Relaxed structures from a DFT study of In on Al's site in GaAl7N8 (Cm)

They can include metastable forms and reference structures, such as a clean host or a free molecule. Learned potentials proposed many of the starting structures, and made any amorphous part.

A periodic cell (Al27Ga4InN32, charge -1, atomic moments summing to 0.6 μB), relaxed in r2SCAN:
64
Lattice="-5.0094 -6.2314 -5.3961 5.0094 -6.2314 5.3961 -5.0098 -6.2314 5.3975" pbc="T T T"
Al -5.007 -7.777 -2.709
N -4.393 -9.346 -1.874
Al -2.51 -9.338 -1.842
N -4.442 -6.222 -1.788
Al -2.52 -6.211 -1.835
Al -2.48 -3.089 -1.752
N -6.928 -9.259 -0.066
N -1.982 -9.303 -0.054
Ga -5 -9.353 -0.019
Al -0.086 -9.296 -0.04
N -1.979 -6.238 -0.008
Ga -0.029 -6.229 -0.021
N -1.903 -3.091 0.042
N -4.375 -10.941 0.913
Al -2.433 -10.889 0.896
N 0.203 -10.827 0.9
N -4.414 -7.754 0.92
Al -2.537 -7.786 0.874
N 0.608 -7.819 0.897
Al -2.507 -4.668 0.886
N 0.604 -4.645 0.9
N 0.6 -1.594 0.906
In -7.585 -11.04 0.96
N -1.894 -7.827 2.631
N -6.897 -14.018 2.692
Al -5.005 -14.014 2.689
N -1.89 -14.009 2.694
Al -4.93 -10.896 2.73
N -1.958 -10.899 2.746
Al -0.064 -10.898 2.719
Al -5.008 -7.787 2.695
Al 0.001 -7.796 2.677
N -1.903 -4.669 2.68
Al -0.004 -4.671 2.677
N -6.759 -10.859 2.965
Al -2.47 -6.269 3.528
N -4.379 -6.228 3.548
N 0.629 -6.227 3.531
N -4.419 -15.574 3.586
Al -2.51 -15.568 3.575
N -4.363 -12.487 3.564
Al -2.487 -12.473 3.616
N -4.386 -9.309 3.605
Al -2.507 -9.325 3.608
N 0.622 -9.346 3.559
Al 2.506 -6.227 3.56
N -1.733 -6.458 5.194
N -1.909 -12.451 5.416
Al -0.009 -12.46 5.406
N -1.965 -9.353 5.412
Al -5.012 -9.347 5.388
Ga -0.018 -9.336 5.401
Al 0.092 -6.261 5.351
N 3.006 -6.252 5.361
Ga 4.966 -6.246 5.379
Al -2.506 -14.014 6.288
Al -2.511 -10.903 6.293
N 0.612 -10.932 6.314
N 0.641 -7.774 6.327
Al 2.512 -7.784 6.313
Al -2.504 -7.75 6.286
N -1.897 -14.019 8.087
N -1.891 -10.903 8.082
Al 0.007 -10.901 8.093

A periodic cell (Al27Ga4InN32), relaxed in r2SCAN:
64
Lattice="-5.0094 -6.2314 -5.3961 5.0094 -6.2314 5.3961 -5.0098 -6.2314 5.3975" pbc="T T T"
Al -5.002 -7.824 -2.686
N -4.377 -9.371 -1.847
Al -2.487 -9.352 -1.808
Al -2.476 -6.261 -1.785
Al -2.446 -3.088 -1.781
N -4.349 -6.381 -1.711
N -1.9 -9.352 0
N -6.95 -9.33 -0.013
Ga -5.01 -9.337 -0.017
Al -4.998 -6.262 0.033
N -1.942 -6.232 0.02
Ga -0.004 -6.23 0.018
N -1.887 -3.114 0.026
Al 0.006 -3.115 0.021
Al -7.468 -10.909 0.87
N -4.437 -10.933 0.908
Al -2.554 -10.902 0.883
N -4.385 -7.781 0.941
Al -2.498 -7.798 0.91
N 0.613 -7.83 0.925
Al -2.502 -4.67 0.909
N 0.624 -4.642 0.927
N 0.612 -1.578 0.925
N -6.897 -14.032 2.691
Al -5.011 -14.013 2.696
N -1.894 -14.016 2.704
N -6.927 -10.91 2.703
Al -5.004 -10.908 2.705
N -2.092 -10.9 2.7
In 0.011 -10.901 2.698
Al -5.01 -7.79 2.697
N -1.892 -7.803 2.705
Al 0.008 -7.757 2.709
N -1.899 -4.669 2.704
Al 0.001 -4.672 2.699
N -4.376 -6.243 3.527
N -4.413 -15.565 3.565
Al -2.513 -15.576 3.588
N -4.422 -12.472 3.578
Al -2.536 -12.479 3.608
N -4.457 -9.337 3.615
Al -2.562 -9.329 3.605
Al -2.486 -6.235 3.592
N 0.595 -6.207 3.59
Al 2.495 -6.227 3.584
N 0.697 -9.194 3.653
Ga -5.014 -6.245 5.35
Al -4.999 -15.566 5.355
N -1.9 -12.463 5.396
N -1.958 -9.349 5.393
Ga -0.002 -9.319 5.429
N -1.887 -6.25 5.387
Al 0.008 -6.236 5.388
N 3.051 -6.227 5.39
N -4.325 -17.108 6.133
Al -2.501 -14.02 6.302
Al -2.495 -10.91 6.305
N 0.612 -10.936 6.308
Al -2.503 -7.785 6.301
Al 2.509 -7.787 6.306
N 0.622 -7.735 6.336
N -1.886 -14.002 8.089
N -1.885 -10.909 8.097
Al 0.012 -10.907 8.091

A periodic cell (Al27Ga4InN32, charge +2), relaxed in r2SCAN:
64
Lattice="-5.0094 -6.2314 -5.3961 5.0094 -6.2314 5.3961 -5.0098 -6.2314 5.3975" pbc="T T T"
Al -5.015 -7.91 -2.653
Al -2.36 -3.144 -1.898
Al -7.513 -9.367 -1.789
N -4.366 -9.431 -1.828
Al -2.483 -9.375 -1.798
Al -2.434 -6.281 -1.782
N -4.302 -6.512 -1.648
Ga -0.094 -0.201 -0.095
N -1.967 -12.455 0.006
N -6.964 -12.432 0.029
N -1.882 -9.35 0.013
N -6.927 -9.306 -0.009
Ga -5 -9.343 -0.009
Al 0.006 -9.187 0.013
N -1.962 -6.226 0.026
Ga -0.041 -6.134 -0.037
N -1.963 -3.109 -0.035
Al -0.04 -3.128 0.007
Al -4.995 -6.311 0.076
N 0.627 -7.646 0.823
N -4.438 -10.955 0.881
Al -2.574 -10.884 0.864
Al -2.492 -7.794 0.916
Al -2.502 -4.673 0.904
N 0.608 -4.601 0.926
Al -7.376 -10.835 0.973
N -4.364 -7.8 0.973
N 0.595 -1.591 0.952
N 0.849 -10.27 1.336
Al -0.005 -7.739 2.554
N -6.896 -14.066 2.692
Al -5.024 -14.043 2.725
N -1.906 -14.036 2.7
N -6.808 -10.971 2.737
Al -4.936 -10.925 2.693
N -2.237 -10.914 2.709
Al -5.003 -7.796 2.701
N -1.884 -7.802 2.716
N -1.901 -4.677 2.699
Al -0.004 -4.709 2.702
N 0.866 -9.411 2.791
In -0.228 -11.179 2.874
N -4.437 -12.499 3.549
N -4.411 -15.6 3.625
Al -2.598 -12.532 3.628
N -4.464 -9.326 3.628
Al -2.585 -9.306 3.602
N 0.582 -6.291 3.594
N -4.37 -6.225 3.591
Al -2.469 -6.224 3.607
Al 2.48 -6.243 3.567
N -1.882 -12.442 5.376
N -1.968 -9.338 5.385
Al -0.038 -6.241 5.38
Ga -0.105 -9.374 5.648
Al -2.501 -13.985 6.287
N 0.609 -10.964 6.335
Al -2.522 -10.924 6.302
Al -2.518 -7.76 6.324
N 0.599 -7.768 6.306
Al 2.489 -7.807 6.309
N -1.863 -13.987 8.079
N -1.898 -10.927 8.092
Al -0.013 -10.916 8.144

A periodic cell (Al27Ga4InN32, charge -2), relaxed in r2SCAN:
64
Lattice="-5.0094 -6.2314 -5.3961 5.0094 -6.2314 5.3961 -5.0098 -6.2314 5.3975" pbc="T T T"
Al -4.988 -7.769 -2.657
N -4.384 -9.364 -1.864
Al -2.499 -9.343 -1.803
Al -2.392 -6.249 -1.77
Al -2.361 -3.105 -1.771
N -4.211 -6.454 -1.639
N -1.965 -12.456 -0.001
N -1.904 -9.356 0.003
N -6.942 -9.303 -0.011
Ga -5.016 -9.309 -0.035
Al -4.979 -6.252 0.016
N -1.93 -6.229 0.076
Ga -0.007 -6.249 0.065
N -1.885 -3.115 0.08
Al -0.008 -3.088 0.071
N -4.524 -10.935 0.783
Al -7.386 -10.908 0.904
Al -2.612 -10.902 0.893
Al -2.5 -7.805 0.929
Al -2.509 -4.668 0.934
N 0.63 -4.637 0.94
N -4.384 -7.778 0.97
N 0.617 -7.847 0.952
N 0.615 -1.562 0.959
N -6.885 -14.053 2.686
Al -5.019 -14.046 2.707
N -1.896 -14.007 2.726
N -6.807 -10.912 2.721
Al -4.774 -10.907 2.714
N -2.817 -10.881 2.705
In -0.079 -10.927 2.712
Al -5.027 -7.755 2.718
N -1.896 -7.808 2.728
Al 0.019 -7.813 2.73
N -1.899 -4.667 2.727
Al -0.001 -4.673 2.71
N -4.381 -6.221 3.542
N -4.418 -15.584 3.575
Al -2.522 -15.57 3.608
Al -2.574 -12.454 3.611
Al -2.623 -9.327 3.622
Al -2.497 -6.234 3.61
N 0.588 -6.222 3.569
Al 2.485 -6.235 3.591
N -4.489 -12.579 3.657
N -4.541 -9.225 3.7
N 0.817 -9.151 3.696
Ga -4.999 -18.674 5.398
Al -4.982 -15.597 5.391
N -1.901 -12.462 5.406
N -1.961 -9.343 5.403
Ga 0.011 -9.334 5.395
N -1.886 -6.278 5.388
Al -0.007 -6.261 5.362
N -4.203 -17.105 6.086
Al -2.503 -14.017 6.311
Al -2.491 -10.907 6.303
N 0.608 -10.935 6.331
Al -2.506 -7.786 6.317
Al 2.504 -7.778 6.326
N 0.62 -7.737 6.35
N -1.882 -13.98 8.081
N -1.896 -10.909 8.103
Al 0.002 -10.906 8.105

A periodic cell (Al27Ga4InN32, charge -4), relaxed in r2SCAN:
64
Lattice="-5.0094 -6.2314 -5.3961 5.0094 -6.2314 5.3961 -5.0098 -6.2314 5.3975" pbc="T T T"
Al -4.976 -7.747 -2.679
N -4.381 -9.345 -1.884
Al -2.495 -9.341 -1.845
Al -2.432 -6.232 -1.823
Al -2.079 -3.07 -1.77
N -4.286 -6.343 -1.715
Ga -5.045 -9.287 -0.061
N -1.921 -9.352 -0.025
N -6.974 -9.308 -0.015
N -1.979 -6.236 0.019
Ga -0.068 -6.297 0.079
N -1.695 -3.11 0.107
N -4.542 -10.915 0.719
Al -2.657 -10.925 0.806
Al -7.436 -10.912 0.908
Al -2.513 -7.793 0.898
N -4.385 -7.737 0.886
Al -2.46 -4.626 0.894
N 0.6 -7.872 0.965
N 0.518 -4.79 1.024
N 0.588 -1.465 0.972
N -2.769 -10.976 2.61
Al -4.775 -10.948 2.643
Al -4.986 -7.722 2.644
N -6.892 -14.047 2.657
Al -5.007 -14.035 2.683
N -6.787 -10.95 2.673
N -1.921 -7.79 2.691
N -1.922 -4.659 2.736
Al -0.039 -4.692 2.747
N -1.853 -14.008 2.761
Al 0.043 -7.871 2.799
In -0.035 -10.686 2.869
N -4.651 -9.272 3.517
N -4.37 -6.197 3.519
N -4.428 -15.582 3.583
Al -2.529 -15.563 3.596
Al -2.622 -12.496 3.604
Al -2.558 -9.404 3.557
Al -2.498 -6.235 3.594
N 0.582 -6.224 3.594
Al 2.479 -6.248 3.564
N -4.507 -12.577 3.687
N 1.142 -9.033 3.727
Ga 0.016 -9.13 5.35
N 3.096 -6.193 5.339
Ga -4.977 -18.651 5.376
Al -5.004 -15.595 5.399
N -1.912 -12.454 5.379
Al 0.025 -12.405 5.385
Al -4.736 -9.356 5.436
N -2.793 -9.432 5.359
N -1.914 -6.254 5.376
Al -0.015 -6.314 5.378
N -4.278 -17.086 6.174
Al -2.473 -7.859 6.23
Al -2.521 -14.007 6.301
Al -2.611 -10.953 6.299
N 0.664 -10.903 6.312
Al 2.646 -7.768 6.309
N 0.843 -7.551 6.474
N -1.814 -13.902 8.005
Al 0.004 -10.883 8.047
N -1.903 -10.902 8.069

A periodic cell (Al27Ga4InN32, charge -3, atomic moments summing to 0.6 μB), relaxed in r2SCAN:
64
Lattice="-5.0094 -6.2314 -5.3961 5.0094 -6.2314 5.3961 -5.0098 -6.2314 5.3975" pbc="T T T"
Al -5.038 -7.778 -2.715
N -4.398 -9.327 -1.87
Al -2.507 -9.387 -1.809
N -4.355 -6.365 -1.766
Al -2.505 -6.245 -1.792
Al -2.249 -3.038 -1.765
N -1.915 -9.37 0.002
N -6.959 -9.339 -0.029
Ga -5.016 -9.328 -0.042
N -1.939 -6.237 0.02
Ga 0.003 -6.219 0.033
Al 0.008 -9.366 0.078
N -1.765 -3.182 0.077
N 0.694 -10.937 0.752
Al -7.487 -10.916 0.892
N -4.47 -10.936 0.86
Al -2.578 -10.94 0.856
N -4.354 -7.757 0.879
Al -2.483 -7.805 0.905
N 0.655 -7.789 0.917
Al -2.495 -4.68 0.925
N 0.65 -4.645 0.928
N 0.618 -1.576 0.926
N -6.927 -14.041 2.728
N -1.938 -14.041 2.661
N -2.28 -10.961 2.656
N -6.884 -10.903 2.71
Al -4.928 -10.919 2.687
Al -4.914 -7.762 2.654
N -1.922 -7.77 2.711
Al 0.036 -7.841 2.738
N -1.921 -4.644 2.712
Al -0.032 -4.61 2.674
Al -5.053 -14.042 2.75
In -0.068 -10.617 2.844
N 0.472 -6.099 3.548
N -4.454 -15.58 3.64
Al -2.556 -15.569 3.581
N -4.455 -12.495 3.6
Al -2.56 -12.508 3.575
Al -2.499 -9.364 3.597
N -4.431 -9.323 3.598
Al 2.345 -6.448 3.611
N -4.355 -6.241 3.552
Al -2.472 -6.214 3.611
N 1.246 -8.399 4.03
Ga 0.034 -9.397 5.246
N -1.891 -12.458 5.362
Al 0.028 -12.42 5.368
Al -4.921 -9.348 5.421
N -2.027 -9.332 5.431
N -1.898 -6.252 5.408
Al -0.009 -6.279 5.368
N 3.024 -6.259 5.375
Ga 4.979 -6.255 5.368
Al 2.393 -7.854 6.183
Al -2.464 -14.01 6.278
Al -2.474 -10.92 6.32
Al -2.501 -7.781 6.328
N 0.644 -10.956 6.393
N 0.527 -7.744 6.428
N -1.731 -13.992 7.979
N -1.922 -10.969 8.126
Al -0.023 -10.924 8.137

A periodic cell (Al27Ga4InN32, charge -1, atomic moments summing to 0.6 μB), relaxed in r2SCAN:
64
Lattice="-5.0094 -6.2314 -5.3961 5.0094 -6.2314 5.3961 -5.0098 -6.2314 5.3975" pbc="T T T"
Al -4.997 -7.803 -2.683
N -4.38 -9.374 -1.858
Al -2.491 -9.344 -1.816
Al -2.436 -6.264 -1.779
Al -2.426 -3.096 -1.784
N -4.267 -6.456 -1.658
N -6.942 -9.321 -0.017
Ga -5.007 -9.323 -0.027
N -1.904 -9.349 -0.011
Al -4.989 -6.259 0.026
N -1.925 -6.23 0.039
Ga 0.004 -6.231 0.022
N -1.885 -3.116 0.037
Al 0.002 -3.109 0.031
Al -7.442 -10.906 0.879
N -4.464 -10.935 0.869
Al -2.577 -10.899 0.869
Al -2.5 -7.798 0.911
N 0.617 -7.828 0.925
Al -2.503 -4.67 0.913
N 0.628 -4.639 0.926
N 0.619 -1.583 0.929
N -4.384 -7.782 0.959
N -6.88 -14.039 2.681
Al -5.006 -14.022 2.687
N -1.898 -14.02 2.706
N -6.881 -10.912 2.706
Al -4.94 -10.906 2.7
N -2.296 -10.88 2.689
In -0.04 -10.937 2.708
Al -5.017 -7.777 2.706
N -1.896 -7.795 2.71
Al 0.009 -7.773 2.708
N -1.901 -4.668 2.707
Al -0.002 -4.672 2.696
N -4.384 -6.238 3.541
N -4.416 -15.565 3.561
Al -2.517 -15.576 3.592
N -4.434 -12.496 3.587
Al -2.541 -12.472 3.602
N -4.486 -9.31 3.633
Al -2.588 -9.317 3.609
Al -2.495 -6.23 3.597
N 0.591 -6.207 3.576
Al 2.49 -6.232 3.577
N 0.738 -9.168 3.658
Al -4.995 -15.568 5.36
N -1.903 -12.466 5.398
N -1.964 -9.342 5.393
Ga 0 -9.338 5.401
N -1.884 -6.255 5.384
Al 0.005 -6.248 5.372
N 3.04 -6.227 5.379
N -4.274 -17.09 6.097
Al -2.499 -14.021 6.302
Al -2.492 -10.907 6.296
N 0.615 -10.939 6.323
Al -2.5 -7.782 6.303
Al 2.507 -7.784 6.304
N 0.622 -7.742 6.329
N -1.883 -13.999 8.082
N -1.89 -10.909 8.092
Al 0.008 -10.908 8.099
Ga -0.003 -12.458 10.782

A periodic cell (Al55Ga8InN64), relaxed in r2SCAN:
128
Lattice="-10.0192 -6.2314 0.0014 10.0192 -6.2314 -0.0014 -0.0004 -6.2314 10.7936" pbc="T T T"
N -1.899 -9.349 0.001
Al 0.005 -9.348 0.001
N -6.91 -6.232 0.009
Al -4.997 -6.231 0.002
N 3.102 -6.232 0
N 8.055 -6.232 -0.001
Ga 10.01 -6.231 0.001
N -1.899 -3.114 0.001
Al 0.005 -3.114 0.001
Al -2.518 -10.899 0.9
N 0.614 -10.874 0.927
Al 2.51 -10.879 0.871
Al -7.51 -7.816 0.872
N -4.373 -7.758 0.909
Al -2.488 -7.792 0.9
N 0.613 -7.822 0.926
Al 2.511 -7.783 0.906
N 5.612 -7.758 0.918
Al 7.501 -7.796 0.899
N -4.373 -4.704 0.908
Al -2.488 -4.671 0.9
Al 2.511 -4.681 0.906
N 5.612 -4.705 0.918
N 0.613 -4.639 0.926
N 0.614 -1.588 0.927
N 3.182 -10.741 2.603
N -6.838 -7.955 2.603
N -1.933 -10.887 2.69
Al -0.051 -10.883 2.69
Al -4.971 -7.82 2.683
N -1.904 -7.79 2.704
Al -0.002 -7.79 2.703
N 3.113 -7.758 2.699
Al 5.014 -7.783 2.703
N 8.086 -7.809 2.689
Al 9.968 -7.812 2.688
N -1.904 -4.674 2.703
Al -0.002 -4.673 2.703
N 3.114 -4.706 2.699
Al 5.014 -4.681 2.703
Al -4.971 -4.644 2.684
Al -2.482 -12.463 3.598
N 0.375 -12.463 3.602
In 2.497 -12.464 3.59
Al -7.496 -9.394 3.59
N -4.406 -9.358 3.609
Al -2.516 -9.346 3.6
N 0.623 -9.35 3.56
Al 2.523 -9.302 3.589
N 5.613 -9.336 3.608
Al 7.503 -9.349 3.599
N -4.412 -6.232 3.56
Al -2.502 -6.232 3.599
N 0.585 -6.231 3.599
Al 2.491 -6.232 3.596
N 5.639 -6.232 3.563
N 0.622 -3.113 3.559
Ga 0 -15.574 5.398
N -1.943 -12.463 5.42
Al -0.053 -12.463 5.426
N -1.951 -9.352 5.398
Ga 0 -9.35 5.398
N 3.101 -9.35 5.398
N -6.918 -9.344 5.399
Al -5.007 -9.346 5.401
Al 5.012 -9.348 5.4
N 8.068 -9.342 5.397
Ga -4.97 -6.231 5.434
N -1.908 -6.231 5.399
Al 0.001 -6.231 5.399
N 3.048 -6.231 5.396
Ga 5.006 -6.231 5.395
N 3.125 -12.463 5.586
Al -2.519 -14.022 6.311
N 0.613 -13.983 6.321
Al 2.509 -14.039 6.346
Al -7.512 -10.903 6.306
N -4.408 -10.87 6.325
Al -2.519 -10.904 6.311
N 0.613 -10.941 6.321
Al 2.508 -10.886 6.346
N 5.644 -10.858 6.33
Al 7.529 -10.902 6.307
N -4.376 -7.836 6.331
Al -2.49 -7.793 6.309
N 0.613 -7.755 6.322
Al 2.508 -7.791 6.305
N 5.612 -7.823 6.324
N 0.613 -4.706 6.322
N -1.9 -14.018 8.1
Al -0.001 -14.019 8.101
N 3.117 -14.037 8.122
Al -10.016 -10.908 8.103
N -6.913 -10.903 8.1
Al -5.012 -10.903 8.102
N -1.9 -10.908 8.1
Al -0.001 -10.906 8.1
N 3.117 -10.889 8.122
Al 5.015 -10.898 8.103
N 8.126 -10.91 8.101
Al -5.004 -7.796 8.104
N -1.894 -7.785 8.102
Al 0.003 -7.786 8.102
N 3.107 -7.792 8.099
Al 5.008 -7.791 8.1
Al -2.486 -15.58 8.995
N 0.589 -15.579 8.994
Al 2.492 -15.58 8.988
Al -7.496 -12.463 8.998
N -4.418 -12.463 8.994
Al -2.514 -12.463 8.991
N 0.628 -12.463 8.954
Al 2.526 -12.463 8.995
N 5.601 -12.463 8.992
Al 7.505 -12.463 8.989
N -4.379 -9.351 8.958
Al -2.486 -9.346 8.995
N 0.589 -9.346 8.994
Al 2.493 -9.347 8.988
N 5.64 -9.343 8.957
N 0.627 -6.231 8.962
N 3.051 -15.562 10.768
N -1.944 -12.463 10.788
Ga 0.006 -12.462 10.789
Al 5.005 -12.463 10.792
N 3.051 -9.364 10.768
Ga -5.016 -9.348 10.788
Ga 5.003 -9.345 10.786

A periodic cell (Al27Ga4InN32), relaxed in HSE06:
64
Lattice="-5.0094 -6.2314 -5.3961 5.0094 -6.2314 5.3961 -5.0098 -6.2314 5.3975" pbc="T T T"
Ga -5.006 -6.23 -5.392
Al -5.059 -7.806 -2.709
Al -2.481 -9.385 -1.807
N -4.381 -9.335 -1.841
N -4.63 -6.23 -1.794
In -2.517 -6.23 -1.804
N -6.913 -12.462 0.015
Al -5.006 -12.462 0.001
N -6.956 -9.32 -0.018
Ga -5.008 -9.335 -0.005
N -1.902 -9.338 -0.001
Al 0.004 -9.343 0.003
N -1.903 -3.123 -0.001
Al 0.004 -3.116 0.004
N -1.889 -6.23 0.194
Al -7.504 -10.877 0.871
N -4.382 -10.931 0.896
Al -2.5 -10.898 0.888
N 0.616 -10.871 0.925
N -4.394 -7.75 0.927
N 0.626 -7.834 0.935
N 0.626 -4.626 0.935
N 0.616 -1.589 0.925
Al -2.495 -7.81 0.956
Al -2.496 -4.65 0.957
N -6.837 -14.177 2.606
N -6.837 -10.745 2.606
Al -4.967 -14.049 2.681
N -1.94 -14.03 2.687
Al -4.967 -10.874 2.681
N -1.941 -10.893 2.687
Al -0.05 -10.885 2.687
Al -5.004 -7.78 2.71
N -1.892 -7.803 2.738
Al 0.005 -7.792 2.71
N -1.891 -4.657 2.738
Al 0.005 -4.668 2.71
N -4.406 -15.593 3.608
Al -2.516 -15.572 3.597
N -4.416 -12.462 3.559
Al -2.496 -12.462 3.593
Al -2.517 -9.35 3.597
N 0.628 -9.356 3.555
N -4.407 -9.331 3.608
Al 2.528 -9.306 3.589
N -4.374 -6.23 3.568
Al -2.478 -6.23 3.608
N 0.593 -6.23 3.598
Al 2.497 -6.23 3.596
Ga -4.973 -12.462 5.431
N -1.946 -12.461 5.409
Al -0.052 -12.462 5.427
N -1.948 -9.372 5.378
Ga 0 -9.356 5.391
N 3.062 -6.23 5.393
Al -2.499 -14.016 6.314
Al -2.5 -10.906 6.314
N 0.615 -10.941 6.323
Al -2.495 -7.815 6.268
N 0.628 -7.762 6.293
Al 2.51 -7.794 6.284
N -1.892 -13.99 8.103
N -1.892 -10.933 8.104
Al 0.005 -10.911 8.107

A periodic cell (Al27Ga4InN32, charge -1, net moment 1 μB), relaxed in HSE06:
64
Lattice="-5.0094 -6.2314 -5.3961 5.0094 -6.2314 5.3961 -5.0098 -6.2314 5.3975" pbc="T T T"
Al -5.064 -7.803 -2.709
In -2.582 -6.233 -1.95
Al -7.52 -9.362 -1.806
Al -2.474 -9.388 -1.817
N -4.383 -9.341 -1.849
N -4.83 -6.232 -1.753
N -6.968 -9.337 -0.024
Ga -5.023 -9.344 -0.009
N -1.904 -9.34 -0.013
N -1.904 -3.125 -0.013
N -1.914 -6.232 0.097
Al -7.511 -10.912 0.909
N -4.368 -10.936 0.872
Al -2.495 -10.897 0.874
N 0.595 -10.864 0.914
N -4.406 -7.76 0.927
Al -2.504 -7.793 0.911
N 0.605 -7.831 0.919
Al -2.504 -4.671 0.911
N 0.605 -4.633 0.919
N 0.595 -1.601 0.913
N -6.748 -14.265 2.586
N -6.749 -10.663 2.587
Al -4.92 -14.056 2.672
N -1.952 -14.062 2.665
Al -4.921 -10.871 2.672
N -1.952 -10.865 2.665
Al -0.055 -10.892 2.687
Al -5.012 -7.789 2.708
N -1.894 -7.796 2.702
Al 0 -7.794 2.693
N -1.894 -4.669 2.702
Al 0 -4.671 2.692
N -4.359 -12.464 3.54
N 0.627 -9.354 3.548
N -4.386 -15.609 3.608
Al -2.41 -12.464 3.597
N -4.386 -9.319 3.608
Al -2.51 -9.333 3.59
Al 2.535 -9.308 3.579
N -4.376 -6.232 3.557
Al -2.48 -6.232 3.585
N 0.592 -6.232 3.58
Al 2.493 -6.232 3.592
Al -5.008 -15.575 5.386
Ga -4.991 -12.464 5.38
Al -5.008 -9.352 5.386
N -1.958 -9.359 5.372
Ga -0.014 -9.351 5.387
Ga -4.997 -6.232 5.396
N -1.889 -6.232 5.374
Al 0.009 -6.232 5.381
N 3.071 -6.232 5.386
N -1.98 -12.464 5.454
Al -0.086 -12.464 5.453
Al -2.521 -14.033 6.314
Al -2.521 -10.894 6.314
N 0.603 -10.936 6.323
Al -2.502 -7.784 6.305
N 0.642 -7.76 6.268
Al 2.514 -7.799 6.27
N -1.901 -13.981 8.102
N -1.901 -10.947 8.102
Al -0.003 -10.906 8.104

A periodic cell (Al27Ga4InN32, charge -2), relaxed in HSE06:
64
Lattice="-5.0094 -6.2314 -5.3961 5.0094 -6.2314 5.3961 -5.0098 -6.2314 5.3975" pbc="T T T"
Al -5.084 -7.784 -2.702
N -4.38 -9.33 -1.854
In -2.603 -6.218 -1.906
Al -7.529 -9.375 -1.814
Al -2.464 -9.333 -1.829
Al -2.463 -3.131 -1.832
Ga -10.002 -12.464 0.004
N -6.962 -9.325 -0.034
Ga -5.017 -9.335 -0.016
N -1.898 -9.322 -0.028
N -1.898 -3.143 -0.03
N -1.822 -6.234 0.157
N -4.36 -10.937 0.842
Al -2.495 -10.882 0.849
Al -7.492 -10.894 0.909
N 0.61 -10.871 0.916
N 0.61 -7.856 0.93
N -4.4 -7.751 0.926
Al -2.486 -7.779 0.91
Al -2.487 -4.688 0.907
N 0.609 -4.609 0.931
N 0.609 -1.594 0.919
N -6.676 -10.666 2.545
N -6.693 -14.242 2.559
N -1.998 -14.139 2.608
N -1.989 -10.793 2.613
Al -4.874 -14.041 2.669
Al -4.865 -10.882 2.666
Al -0.058 -10.925 2.699
Al -5.016 -7.795 2.708
N -1.894 -7.784 2.716
Al -0.003 -7.802 2.693
N -1.895 -4.681 2.714
Al -0.004 -4.663 2.694
N -4.292 -12.463 3.543
N 0.629 -9.366 3.542
N -4.389 -15.617 3.615
Al -2.267 -12.466 3.599
N -0.328 -12.473 3.645
N -4.382 -9.309 3.618
Al -2.512 -9.323 3.585
N -4.382 -6.233 3.556
Al -2.486 -6.233 3.591
N 0.592 -6.232 3.573
Al 2.495 -6.231 3.589
Al -5.007 -15.582 5.389
Ga -4.927 -12.464 5.38
Al -0.131 -12.466 5.45
N -1.951 -9.369 5.368
Ga -0.006 -9.363 5.379
Al -5.006 -9.345 5.388
N -1.9 -6.232 5.387
Al 0.006 -6.232 5.374
N 3.078 -6.233 5.38
N -2.035 -12.463 5.557
N 0.643 -7.76 6.24
Al 2.508 -7.816 6.242
Al -2.527 -14.044 6.342
Al -2.528 -10.883 6.342
N 0.608 -10.947 6.322
Al -2.483 -7.8 6.306
N -1.902 -13.999 8.126
N -1.902 -10.925 8.126
Al -0.007 -10.904 8.104

A periodic cell (Al27Ga4InN32, charge +2), relaxed in HSE06:
64
Lattice="-5.0094 -6.2314 -5.3961 5.0094 -6.2314 5.3961 -5.0098 -6.2314 5.3975" pbc="T T T"
Al -5.076 -7.816 -2.724
N -4.383 -9.321 -1.829
N -4.759 -6.234 -1.761
Al -2.585 -9.567 -1.642
In -2.746 -6.235 -1.484
N -6.976 -9.366 0.038
Ga -5.036 -9.347 0.027
N -1.893 -9.339 0.024
N -1.893 -3.129 0.024
N -1.847 -6.235 0.317
Al -7.522 -11.008 0.769
N -4.355 -10.943 0.865
Al -2.49 -10.927 0.918
N 0.618 -10.889 0.919
N -4.401 -7.764 0.927
N 0.617 -1.58 0.919
N 0.609 -7.852 0.952
Al -2.505 -7.837 1
Al -2.506 -4.632 1
N 0.609 -4.617 0.952
N -6.668 -13.333 2.369
N -6.668 -11.6 2.369
N -1.939 -14.047 2.706
Al -4.863 -13.922 2.669
Al -4.863 -11.01 2.669
N -1.939 -10.885 2.706
Al -0.066 -10.885 2.672
Al -5.002 -7.812 2.709
N -1.91 -7.846 2.747
Al -0.023 -7.796 2.705
Al -0.023 -4.673 2.705
N -1.91 -4.622 2.747
N -4.408 -6.234 3.535
Al -2.512 -6.234 3.505
Al -2.545 -15.566 3.625
N -4.468 -15.537 3.584
N -4.27 -12.466 3.64
N -4.468 -9.395 3.584
Al -2.545 -9.366 3.625
N 0.626 -9.38 3.567
N 0.61 -6.234 3.563
Al 2.498 -6.234 3.59
Al -2.4 -12.466 3.652
Al 2.425 -9.133 3.754
N -1.895 -6.235 5.212
Al -4.994 -15.571 5.401
Ga -4.936 -12.466 5.449
Al -4.994 -9.361 5.401
Ga -0.026 -9.354 5.423
N -1.967 -9.335 5.434
Al 0.001 -6.235 5.352
N 3.069 -6.234 5.383
N -1.965 -12.466 5.497
Al -0.114 -12.466 5.499
Al -2.513 -7.693 6.165
Al -2.536 -14.048 6.334
Al -2.537 -10.883 6.334
N 0.609 -10.937 6.323
N 0.654 -7.757 6.261
Al 2.519 -7.774 6.314
N -1.894 -14.041 8.114
N -1.894 -10.891 8.114
Al 0.007 -10.888 8.105
Ga -0.005 -12.466 10.77
